Relaxed structures from a DFT study of self-trapped holes (a peroxide at charge +2) in amorphous In-Ga-Zn oxide (In:Ga:Zn = 2:1:2)

They can include metastable forms and reference structures, such as a clean host or a free molecule. Learned potentials proposed many of the starting structures, and made any amorphous part.

A periodic cell (Ga14In28O91Zn28, charge +2), relaxed in r2SCAN:
161
Lattice="12.7584 0 0 0 12.7584 0 0 0 12.7584" pbc="T T T"
O 3.653 1.725 0.065
O 3.198 8.312 0.111
Zn 4.372 10.058 0.146
Zn 11.268 2.978 0.249
Zn 4.632 6.852 0.153
In 0.612 5.696 0.307
In 8.346 5.392 0.43
Ga 0.548 11.919 0.444
O 9.008 0.322 0.512
In 5.769 2.675 0.62
Zn 9.951 11.189 0.633
O 9.53 3.765 1.007
O 11.087 8.036 0.965
O 6.002 10.961 1.111
In 7.314 9.183 1.199
Zn 12.72 8.936 1.35
O 11.675 11.818 1.34
O 1.588 2.754 1.425
O 8.172 7.171 1.514
O 1.803 12.546 1.657
O 0.99 7.212 1.801
O 4.254 6.452 1.928
O 11.338 1.991 2.014
O 12.383 4.792 2.031
O 6.984 1.818 2.094
In 9.018 1.842 2.081
O 4.466 3.352 2.058
O 3.511 10.106 2.099
In 3.161 1.589 2.223
O 9.135 9.983 2.202
In 2.892 8.031 2.26
Zn 10.475 4.381 2.602
In 9.875 7.981 2.619
Ga 11.408 0.267 2.666
Zn 0.202 3.043 2.662
Ga 2.087 11.12 2.745
Ga 4.785 4.971 2.842
O 0.691 9.916 2.868
O 6.617 5.163 3.119
O 6.277 8.774 3.123
In 5.256 10.849 3.089
O 4.397 0.127 3.246
Zn 12.579 6.42 3.216
Zn 7.104 6.982 3.257
O 9.707 0.258 3.471
O 10.55 6.051 3.477
Zn 8.69 11.296 3.49
Zn 6.142 1.024 3.62
O 9.314 3.214 3.821
O 6.925 11.924 3.956
O 12.541 12.518 4.028
O 11.504 8.341 4.217
Zn 7.508 3.956 4.334
O 3.11 8.081 4.313
O 3.017 2.054 4.357
O 8.657 7.669 4.391
O 3.956 5.004 4.488
In 12.256 10.402 4.51
O 2.421 11.469 4.512
O 12.461 2.753 4.613
O 0.742 6.2 4.9
Ga 3.196 0.321 5.019
O 6.284 2.469 4.986
Zn 2.751 6.349 5.033
O 10.234 10.751 5.04
O 4.92 10.197 5.122
Ga 9.806 6.244 5.175
Zn 6.075 8.593 5.154
Ga 0.143 1.043 5.294
In 4.308 3.277 5.536
Zn 0.316 4.421 5.494
In 2.939 9.718 5.549
Zn 9.786 12.59 5.528
In 10.354 2.982 5.621
O 11.006 7.875 5.559
Zn 9.228 9.165 5.58
O 8.311 5.258 5.65
O 0.799 9.563 5.941
In 6.343 11.524 6.008
O 11.131 4.909 6.135
O 7.468 9.692 6.071
O 4.638 0.111 6.205
O 1.643 0.652 6.219
Zn 0.308 7.563 6.232
O 11.268 0.934 6.299
O 8.08 0.028 6.423
Zn 7.29 1.962 6.58
O 1.837 3.893 6.58
O 2.4 6.859 6.941
O 5.667 4.299 7.023
O 5.768 7.578 6.977
O 8.924 2.81 7.065
In 7.092 5.863 7.194
Zn 1.783 2.116 7.509
O 3.798 2.431 7.586
O 3.108 9.732 7.705
Ga 2.015 5.239 7.805
O 8.742 7.547 7.805
Ga 4.655 0.797 7.904
In 0.896 9.967 7.996
Ga 11.68 0.428 8.125
Zn 11.439 5.016 8.053
O 12.556 8.108 8.068
In 7.17 9.077 8.095
In 3.852 7.688 8.227
O 6.123 11.107 8.152
O 6.437 1.227 8.267
O 0.225 1.659 8.534
Ga 4.724 3.808 8.508
Zn 10.65 8.228 8.516
O 12.24 11.47 8.473
In 8.126 12.271 8.463
O 8.865 10.326 8.592
O 0.51 5.217 8.807
O 10.023 0.617 8.931
Zn 9.472 2.65 8.869
O 3.559 5.196 8.85
O 3.689 0.04 9.236
O 7.441 5.493 9.259
O 10.603 6.337 9.268
In 4.289 10.774 9.317
O 11.039 3.64 9.377
O 5.21 8.827 9.45
Zn 0.434 6.981 9.6
Ga 8.782 6.686 9.674
O 2.469 7.419 9.901
O 1.357 10.078 9.974
O 5.368 3.308 10.114
In 6.746 1.733 10.296
In 12.727 2.707 10.336
O 7.78 8.233 10.256
O 10.876 8.984 10.37
O 7.84 12.458 10.545
O 8.608 2.514 10.587
In 9.122 10.102 10.617
In 12.376 11.019 10.617
Zn 6.372 4.852 10.746
Zn 3.178 5.768 10.712
Zn 10.773 4.973 10.796
O 1.955 2.401 10.883
Ga 6.052 7.997 10.871
O 5.125 6.38 11.083
In 2.92 0.383 11.237
In 9.734 0.753 11.189
O 3.906 11.16 11.377
O 10.551 11.526 11.41
In 1.775 8.745 11.483
O 0.905 12.548 11.531
O 9.424 6.197 11.555
O 0.192 7.205 11.558
O 11.489 1.673 11.652
Zn 10.994 7.718 11.838
O 12.235 4.32 11.908
O 6.062 1.09 12.1
O 2.487 4.956 12.31
Ga 2.392 3.108 12.532
O 8.286 10.356 12.466
O 6.64 4.428 12.606
O 5.843 8.519 12.6
O 0.523 10.089 12.643
In 7.15 12.212 12.656

A periodic cell (Ga14In28O91Zn28, charge +2), relaxed in HSE06:
161
Lattice="12.7584 0 0 0 12.7584 0 0 0 12.7584" pbc="T T T"
O 3.653 1.699 0.052
O 3.188 8.336 0.119
Zn 4.366 10.078 0.146
Zn 11.255 2.972 0.241
Zn 4.633 6.895 0.168
In 0.616 5.681 0.303
In 8.373 5.397 0.408
O 8.997 0.328 0.511
Ga 0.554 11.902 0.453
In 5.816 2.699 0.64
Zn 9.945 11.202 0.623
O 9.531 3.773 1.014
O 11.085 8.042 0.98
O 6.007 10.975 1.11
In 7.309 9.195 1.193
O 11.672 11.827 1.332
O 1.613 2.729 1.439
Zn 12.727 8.928 1.357
O 8.172 7.171 1.49
O 1.802 12.53 1.662
O 1 7.204 1.793
O 4.241 6.46 1.935
O 11.334 1.986 2.015
O 4.466 3.364 2.018
O 12.399 4.783 2.029
In 9.03 1.847 2.086
O 7.008 1.862 2.129
O 3.513 10.104 2.114
In 3.192 1.58 2.211
O 9.118 9.977 2.192
In 2.889 8.034 2.265
Zn 10.489 4.378 2.602
In 9.863 7.981 2.61
Ga 11.403 0.261 2.664
Zn 0.211 3.03 2.652
Ga 4.766 4.97 2.838
Ga 2.089 11.117 2.757
O 0.682 9.928 2.877
O 6.587 5.168 3.148
O 6.279 8.779 3.114
In 5.258 10.852 3.087
O 4.412 0.124 3.227
Zn 12.589 6.411 3.212
Zn 7.102 6.981 3.223
O 9.704 0.259 3.466
O 10.55 6.057 3.463
Zn 8.689 11.299 3.48
Zn 6.153 1.022 3.627
O 9.325 3.221 3.826
O 6.92 11.915 3.965
O 12.522 12.508 4.032
O 11.477 8.343 4.23
O 3.079 2.053 4.35
Zn 7.513 3.965 4.342
O 3.078 8.098 4.316
O 8.655 7.665 4.371
O 3.929 4.984 4.477
In 12.247 10.394 4.51
O 2.439 11.478 4.515
O 12.46 2.745 4.613
O 0.742 6.204 4.906
Ga 3.21 0.33 5.021
O 6.298 2.468 5.005
Zn 2.757 6.359 5.04
O 10.23 10.745 5.029
O 4.915 10.2 5.117
Ga 9.802 6.243 5.156
Zn 6.08 8.611 5.155
Ga 0.132 1.035 5.287
In 4.339 3.282 5.531
Zn 0.316 4.421 5.498
O 10.997 7.871 5.536
Zn 9.788 12.579 5.537
In 10.365 2.986 5.611
Zn 9.219 9.159 5.567
In 2.936 9.731 5.55
O 8.31 5.279 5.668
O 0.796 9.587 5.944
In 6.339 11.515 6.011
O 11.129 4.901 6.124
O 7.466 9.693 6.08
O 4.643 0.1 6.21
O 1.645 0.674 6.192
Zn 0.3 7.579 6.221
O 11.273 0.925 6.302
O 8.078 0 6.439
Zn 7.312 1.933 6.588
O 1.817 3.897 6.601
O 8.951 2.785 7.047
O 5.645 4.333 7.018
O 2.434 6.858 6.952
O 5.769 7.588 6.993
In 7.08 5.876 7.199
Zn 1.78 2.118 7.5
O 3.813 2.43 7.568
O 3.094 9.747 7.708
Ga 2.022 5.245 7.81
O 8.73 7.567 7.822
Ga 4.661 0.8 7.902
Zn 11.445 5.015 8.047
In 0.886 9.971 7.998
Ga 11.681 0.423 8.127
O 12.552 8.123 8.056
In 7.17 9.078 8.097
O 6.115 11.099 8.147
In 3.844 7.718 8.234
O 6.439 1.219 8.28
O 0.231 1.638 8.547
Ga 4.72 3.808 8.498
Zn 10.652 8.212 8.53
O 12.253 11.474 8.484
In 8.112 12.267 8.478
O 8.831 10.335 8.624
O 0.506 5.261 8.783
O 10.023 0.597 8.928
Zn 9.5 2.634 8.858
O 3.541 5.163 8.871
O 3.701 0.043 9.237
O 7.428 5.508 9.252
O 10.578 6.321 9.251
In 4.305 10.787 9.315
O 11.067 3.625 9.365
O 5.202 8.836 9.454
Zn 0.454 7.007 9.591
Ga 8.771 6.689 9.672
O 2.482 7.423 9.911
O 1.299 10.026 9.981
O 5.389 3.309 10.09
In 6.751 1.742 10.302
In 12.717 2.672 10.348
O 7.769 8.226 10.269
O 10.846 8.96 10.381
O 7.82 12.476 10.548
O 8.616 2.495 10.564
In 9.117 10.082 10.627
In 12.374 11.029 10.622
Zn 6.357 4.861 10.744
Zn 3.181 5.763 10.719
Zn 10.795 4.972 10.771
O 1.931 2.379 10.904
Ga 6.042 8.003 10.871
O 5.123 6.39 11.103
In 2.909 0.378 11.233
In 9.72 0.742 11.18
O 3.901 11.169 11.36
O 10.543 11.517 11.393
O 9.437 6.189 11.547
In 1.762 8.735 11.496
O 0.909 12.523 11.538
O 11.463 1.664 11.645
O 0.197 7.192 11.565
O 12.232 4.311 11.911
Zn 10.996 7.705 11.852
O 6.108 1.13 12.126
O 2.47 4.934 12.309
Ga 2.399 3.087 12.541
O 8.274 10.367 12.459
O 6.678 4.43 12.599
O 5.842 8.541 12.595
In 7.149 12.218 12.65
O 0.523 10.081 12.65

A periodic cell (Ga14In28O91Zn28, charge +1, net moment 1 μB), relaxed in r2SCAN:
161
Lattice="12.7584 0 0 0 12.7584 0 0 0 12.7584" pbc="T T T"
O 3.659 1.758 0.106
O 3.163 8.357 0.12
Zn 4.413 10.086 0.147
Zn 11.201 2.941 0.24
Zn 4.559 6.884 0.202
In 0.589 5.671 0.318
In 8.362 5.382 0.391
O 9.049 0.434 0.504
Ga 0.582 11.878 0.464
Zn 10.189 10.643 0.556
In 5.774 2.636 0.666
O 10.839 8.608 0.66
O 9.556 3.807 1.072
O 6.096 10.969 1.116
In 7.322 9.159 1.158
O 11.694 11.717 1.343
Zn 12.643 8.961 1.403
O 1.57 2.864 1.466
O 8.227 7.149 1.508
O 1.849 12.615 1.616
O 0.928 7.216 1.7
O 11.343 1.953 1.997
O 4.156 6.495 1.969
In 9.021 1.858 2.102
O 4.463 3.392 2.07
O 3.663 10.147 2.066
O 6.989 1.868 2.177
O 12.263 4.888 2.172
In 2.782 8.139 2.248
O 9.031 9.997 2.213
In 3.151 1.665 2.264
In 9.907 8.078 2.542
Ga 11.369 0.213 2.613
Zn 0.118 3.071 2.655
Zn 10.395 4.478 2.704
O 1.027 9.918 2.732
Ga 2.292 11.232 2.7
Ga 4.739 5.021 2.866
O 6.322 8.741 3.137
In 5.358 10.849 3.09
O 4.397 0.137 3.23
O 6.573 5.181 3.181
Zn 12.536 6.615 3.255
Zn 7.15 6.965 3.253
O 11.733 8.472 3.396
O 9.715 0.268 3.499
Zn 8.707 11.31 3.5
Zn 6.128 1.047 3.671
O 10.409 6.125 3.657
O 9.311 3.233 3.849
O 6.945 11.957 3.987
O 12.544 12.457 3.954
O 8.726 7.651 4.342
O 3.087 8.075 4.291
In 12.318 10.286 4.268
O 3.045 2.061 4.391
Zn 7.502 3.988 4.396
O 3.887 5.006 4.499
O 2.46 11.495 4.505
O 12.47 2.695 4.609
O 0.656 6.225 4.937
Ga 3.24 0.326 5.039
O 6.285 2.486 5.044
O 10.291 10.668 4.959
Zn 2.685 6.371 5.052
Zn 6.015 8.549 5.147
O 4.919 10.187 5.105
Ga 0.159 0.955 5.24
Zn 0.32 4.398 5.475
Ga 9.824 6.231 5.476
In 2.904 9.713 5.503
Zn 9.839 12.468 5.547
In 10.385 2.876 5.612
In 4.294 3.311 5.581
O 8.26 5.279 5.73
Zn 9.348 9.103 5.676
O 0.729 9.525 5.867
O 7.51 9.606 6.015
In 6.372 11.468 6.009
O 4.689 0.102 6.203
O 1.65 0.62 6.201
O 11.148 4.787 6.16
Zn 12.741 7.599 6.156
O 11.301 0.859 6.283
O 10.67 7.707 6.299
O 8.12 12.723 6.433
Zn 7.32 1.902 6.588
O 1.827 3.849 6.576
O 5.638 7.587 6.929
O 2.47 6.749 6.965
O 8.962 2.736 7.069
O 5.583 4.301 7.088
In 6.985 5.853 7.272
Zn 1.786 2.071 7.496
O 3.799 2.369 7.601
O 3.087 9.723 7.655
Ga 2.014 5.177 7.825
Ga 4.695 0.749 7.917
O 8.369 7.397 7.891
In 0.896 9.912 7.957
Ga 11.705 0.396 8.115
Zn 11.461 4.916 8.066
O 12.732 8.029 8.093
In 7.069 9.059 8.07
O 6.061 11.077 8.128
In 3.82 7.697 8.203
O 6.473 1.193 8.3
Zn 10.733 8.033 8.329
O 12.286 11.447 8.457
In 8.128 12.252 8.484
O 0.247 1.618 8.551
Ga 4.689 3.725 8.581
O 8.767 10.284 8.556
O 0.512 5.132 8.85
O 10.057 0.561 8.941
Zn 9.483 2.591 8.887
O 3.492 5.058 8.946
O 3.69 0.027 9.243
O 10.484 6.229 9.169
In 4.214 10.745 9.331
O 11.06 3.567 9.412
O 7.377 5.367 9.352
O 5.189 8.805 9.467
Zn 0.508 6.919 9.601
Ga 8.694 6.633 9.67
O 2.497 7.403 9.923
O 1.458 10.099 9.939
O 10.844 8.872 10.143
O 5.342 3.209 10.179
In 6.785 1.692 10.358
In 12.755 2.673 10.354
O 7.775 8.171 10.379
O 8.658 2.459 10.615
In 9.149 10.002 10.551
In 12.472 11.062 10.587
O 7.868 12.442 10.558
Zn 3.18 5.752 10.74
Zn 6.3 4.794 10.817
Zn 10.772 4.945 10.767
O 1.976 2.4 10.913
Ga 6.03 7.967 10.898
In 9.79 0.668 11.224
O 5.098 6.357 11.156
In 2.968 0.395 11.271
O 3.929 11.181 11.393
O 10.606 11.416 11.376
O 0.165 7.172 11.54
In 1.745 8.735 11.477
O 9.473 6.174 11.554
O 0.953 12.554 11.56
O 11.53 1.633 11.669
Zn 10.988 7.732 11.706
O 12.209 4.3 11.959
O 6.09 1.035 12.163
O 2.469 4.966 12.339
O 8.344 10.303 12.421
Ga 2.393 3.125 12.557
O 5.803 8.523 12.62
O 0.508 10.079 12.599
O 6.654 4.386 12.658
In 7.291 12.193 12.697

A periodic cell (Ga14In28O91Zn28, charge +1, net moment 1 μB), relaxed in HSE06:
161
Lattice="12.7584 0 0 0 12.7584 0 0 0 12.7584" pbc="T T T"
O 3.67 1.748 0.107
O 3.147 8.383 0.129
Zn 4.405 10.111 0.148
Zn 11.188 2.933 0.241
Zn 4.549 6.928 0.219
In 0.575 5.657 0.326
In 8.375 5.369 0.364
O 9.043 0.461 0.496
Zn 10.207 10.633 0.537
Ga 0.603 11.871 0.49
In 5.798 2.646 0.676
O 10.839 8.602 0.654
O 9.55 3.815 1.082
In 7.327 9.194 1.132
O 6.107 10.997 1.115
O 11.695 11.733 1.328
O 8.212 7.151 1.449
Zn 12.646 8.953 1.405
O 1.588 2.828 1.484
O 1.857 12.605 1.644
O 0.942 7.218 1.689
O 11.333 1.948 2.002
O 4.455 3.397 2.037
O 4.167 6.515 1.989
In 9.03 1.872 2.108
O 3.665 10.15 2.08
O 7.003 1.873 2.18
O 12.267 4.905 2.168
O 9.031 9.991 2.19
In 3.172 1.657 2.267
In 2.776 8.146 2.255
In 9.896 8.065 2.51
Ga 11.363 0.208 2.61
Zn 0.108 3.084 2.632
Zn 10.382 4.522 2.714
O 1.018 9.929 2.748
Ga 2.295 11.225 2.724
Ga 4.706 5.009 2.864
Zn 7.06 6.953 3.119
O 6.324 8.761 3.122
In 5.361 10.858 3.087
O 4.413 0.137 3.226
O 6.534 5.165 3.196
Zn 12.539 6.618 3.251
O 11.716 8.47 3.375
O 9.714 0.263 3.497
Zn 8.707 11.305 3.48
Zn 6.145 1.049 3.676
O 10.296 6.176 3.677
O 9.319 3.234 3.861
O 6.945 11.945 3.995
O 12.527 12.436 3.954
O 8.583 7.777 4.244
O 3.047 8.095 4.297
In 12.307 10.267 4.266
O 3.111 2.064 4.393
Zn 7.519 4.019 4.415
O 3.855 4.987 4.493
O 2.482 11.502 4.52
O 12.478 2.673 4.605
O 0.645 6.221 4.946
Ga 3.268 0.334 5.044
O 10.291 10.645 4.958
O 6.311 2.493 5.057
Zn 2.688 6.383 5.063
O 4.917 10.192 5.101
Ga 0.168 0.933 5.225
Zn 6.034 8.574 5.154
Zn 0.346 4.379 5.461
Ga 9.905 6.115 5.51
In 2.903 9.725 5.514
In 10.413 2.822 5.58
In 4.339 3.32 5.577
Zn 9.845 12.439 5.553
O 8.253 5.346 5.737
Zn 9.347 9.087 5.695
O 0.72 9.539 5.872
O 7.508 9.617 6.038
In 6.375 11.463 6.012
Zn 12.734 7.609 6.15
O 4.709 0.099 6.21
O 1.665 0.637 6.177
O 11.161 4.731 6.155
O 11.319 0.835 6.279
O 10.639 7.662 6.263
O 8.126 12.702 6.447
Zn 7.354 1.882 6.589
O 1.811 3.85 6.604
O 9.003 2.724 7.039
O 2.505 6.747 6.981
O 5.641 7.608 6.955
O 5.577 4.351 7.081
In 6.99 5.893 7.291
Zn 1.798 2.067 7.491
O 3.831 2.376 7.579
O 3.064 9.739 7.666
Ga 2.025 5.183 7.835
Ga 4.719 0.761 7.918
O 8.371 7.437 7.931
In 0.871 9.903 7.965
Ga 11.719 0.393 8.113
Zn 11.493 4.872 8.071
O 12.687 8.041 8.078
In 7.058 9.077 8.079
O 6.046 11.083 8.126
In 3.812 7.734 8.215
O 6.495 1.195 8.309
Zn 10.681 7.954 8.31
O 12.31 11.456 8.474
In 8.124 12.261 8.498
O 0.278 1.581 8.574
Ga 4.698 3.738 8.564
O 8.725 10.304 8.591
O 0.514 5.179 8.831
O 10.069 0.543 8.931
Zn 9.524 2.567 8.864
O 3.473 5.021 8.974
O 10.433 6.143 9.13
O 3.713 0.045 9.246
In 4.238 10.771 9.329
O 11.115 3.513 9.403
O 7.343 5.411 9.356
O 5.179 8.823 9.475
Zn 0.505 6.948 9.59
Ga 8.686 6.641 9.7
O 2.495 7.409 9.927
O 1.396 10.051 9.952
O 5.371 3.214 10.148
O 10.722 8.746 10.129
In 6.814 1.721 10.36
In 0.005 2.615 10.383
O 7.754 8.158 10.423
O 8.689 2.454 10.589
In 9.147 9.977 10.554
In 12.518 11.14 10.601
O 7.869 12.475 10.56
Zn 10.783 4.907 10.736
Zn 3.162 5.749 10.749
Zn 6.266 4.814 10.817
O 1.974 2.39 10.942
Ga 6.009 7.976 10.906
In 9.788 0.653 11.217
O 5.076 6.375 11.18
In 2.997 0.411 11.275
O 10.625 11.391 11.338
O 3.933 11.201 11.378
O 9.482 6.136 11.541
O 0.162 7.161 11.546
In 1.72 8.72 11.495
O 0.992 12.56 11.593
O 11.521 1.603 11.68
Zn 10.977 7.699 11.715
O 12.203 4.283 11.963
O 6.119 1.072 12.161
O 2.445 4.954 12.351
O 8.347 10.338 12.407
Ga 2.399 3.116 12.582
O 6.674 4.378 12.645
O 5.792 8.556 12.623
O 0.52 10.088 12.615
In 7.295 12.221 12.695

A periodic cell (Ga14In28O91Zn28, charge +1, net moment 1 μB), relaxed in HSE06:
161
Lattice="12.7584 0 0 0 12.7584 0 0 0 12.7584" pbc="T T T"
O 3.678 1.72 0.082
O 3.156 8.335 0.123
Zn 4.388 10.08 0.149
Zn 11.217 2.95 0.225
Zn 4.588 6.889 0.2
In 0.597 5.654 0.29
In 8.374 5.377 0.386
O 9.027 0.436 0.501
Ga 0.572 11.897 0.459
Zn 10.181 10.641 0.586
In 5.805 2.64 0.659
O 10.89 8.557 0.765
O 9.56 3.813 1.06
O 6.061 10.97 1.112
In 7.308 9.167 1.179
Zn 12.706 8.959 1.326
O 11.672 11.76 1.306
O 1.611 2.756 1.456
O 8.216 7.144 1.486
O 1.829 12.559 1.642
O 0.924 7.232 1.722
O 11.329 1.959 1.987
O 4.475 3.371 2.04
O 12.363 4.817 2.046
O 4.161 6.446 1.952
In 9.024 1.88 2.087
O 3.56 10.109 2.093
In 3.191 1.618 2.248
O 7 1.878 2.179
In 2.829 8.056 2.248
O 9.049 9.959 2.235
Ga 11.347 0.225 2.598
Zn 0.162 3.031 2.627
In 9.884 8.01 2.576
Zn 10.46 4.47 2.673
Ga 2.175 11.161 2.731
O 0.779 9.953 2.807
Ga 4.751 4.983 2.865
O 6.263 8.753 3.102
In 5.299 10.834 3.082
O 4.398 0.111 3.231
O 6.567 5.193 3.187
Zn 12.62 6.439 3.235
Zn 7.156 6.983 3.252
O 9.691 0.265 3.474
Zn 8.679 11.315 3.474
O 10.583 6.147 3.576
O 11.76 8.464 3.638
Zn 6.136 1.032 3.663
O 9.326 3.248 3.833
O 6.913 11.927 3.979
O 12.517 12.519 3.961
O 8.684 7.721 4.34
O 3.019 8.086 4.288
O 3.098 2.048 4.376
Zn 7.511 3.995 4.385
In 12.292 10.431 4.444
O 3.895 4.982 4.492
O 2.428 11.472 4.513
O 12.481 2.73 4.579
Ga 3.222 0.317 5.031
O 6.294 2.481 5.041
O 0.701 6.221 4.953
O 10.278 10.723 5.001
Zn 2.721 6.366 5.076
Zn 6.075 8.594 5.144
O 4.899 10.184 5.101
Ga 0.139 1.025 5.236
Ga 9.769 6.352 5.29
Zn 0.327 4.4 5.513
In 2.908 9.705 5.528
Zn 9.802 12.543 5.535
In 10.367 2.96 5.611
In 4.323 3.301 5.575
Zn 9.291 9.142 5.646
O 8.295 5.306 5.702
O 0.737 9.558 5.906
In 6.341 11.483 6.011
Zn 12.716 7.6 6.133
O 7.477 9.672 6.064
O 4.658 0.084 6.21
O 1.634 0.649 6.168
O 11.191 4.791 6.15
O 10.67 7.74 6.217
O 11.292 0.903 6.281
O 8.089 12.728 6.442
Zn 7.318 1.905 6.6
O 1.836 3.853 6.604
O 2.527 6.745 6.987
O 5.676 7.593 6.952
O 8.962 2.738 7.06
O 5.611 4.327 7.077
In 7.038 5.872 7.264
Zn 1.797 2.071 7.496
O 3.831 2.374 7.584
O 3.077 9.72 7.678
Ga 2.031 5.184 7.842
Ga 4.697 0.747 7.918
O 8.403 7.444 7.914
In 0.88 9.893 7.98
Ga 11.704 0.405 8.1
Zn 11.468 4.916 8.05
O 12.684 8.037 8.079
In 7.065 9.073 8.078
O 6.037 11.096 8.136
In 3.843 7.713 8.216
O 6.469 1.184 8.311
Zn 10.676 7.995 8.294
O 12.3 11.46 8.452
In 8.118 12.254 8.489
O 0.266 1.591 8.563
Ga 4.717 3.735 8.558
O 8.727 10.3 8.601
O 0.516 5.174 8.835
O 10.056 0.539 8.931
Zn 9.509 2.571 8.875
O 3.495 5.025 8.964
O 3.695 0.029 9.247
O 10.467 6.198 9.159
O 7.384 5.408 9.34
In 4.245 10.759 9.326
O 11.088 3.543 9.381
O 5.196 8.814 9.473
Zn 0.491 6.944 9.597
Ga 8.705 6.655 9.693
O 2.501 7.403 9.925
O 1.383 10.064 9.956
O 5.383 3.213 10.147
O 10.749 8.788 10.166
In 6.796 1.69 10.357
In 12.749 2.644 10.357
O 7.768 8.165 10.412
O 8.665 2.431 10.594
In 9.135 9.992 10.571
In 12.477 11.124 10.575
O 7.866 12.434 10.565
Zn 10.781 4.929 10.732
Zn 3.182 5.742 10.742
Zn 6.309 4.801 10.8
O 1.963 2.377 10.924
Ga 6.027 7.97 10.903
In 9.778 0.652 11.226
O 5.104 6.36 11.155
In 2.968 0.391 11.257
O 3.9 11.163 11.375
O 10.612 11.392 11.366
In 1.756 8.73 11.473
O 9.49 6.158 11.565
O 0.17 7.185 11.564
O 0.958 12.558 11.559
O 11.509 1.619 11.657
Zn 10.973 7.714 11.748
O 12.22 4.286 11.91
O 6.122 1.049 12.165
O 2.461 4.935 12.338
O 8.35 10.306 12.452
Ga 2.406 3.09 12.562
O 6.681 4.38 12.641
O 5.801 8.533 12.623
O 0.558 10.097 12.611
In 7.281 12.19 12.7
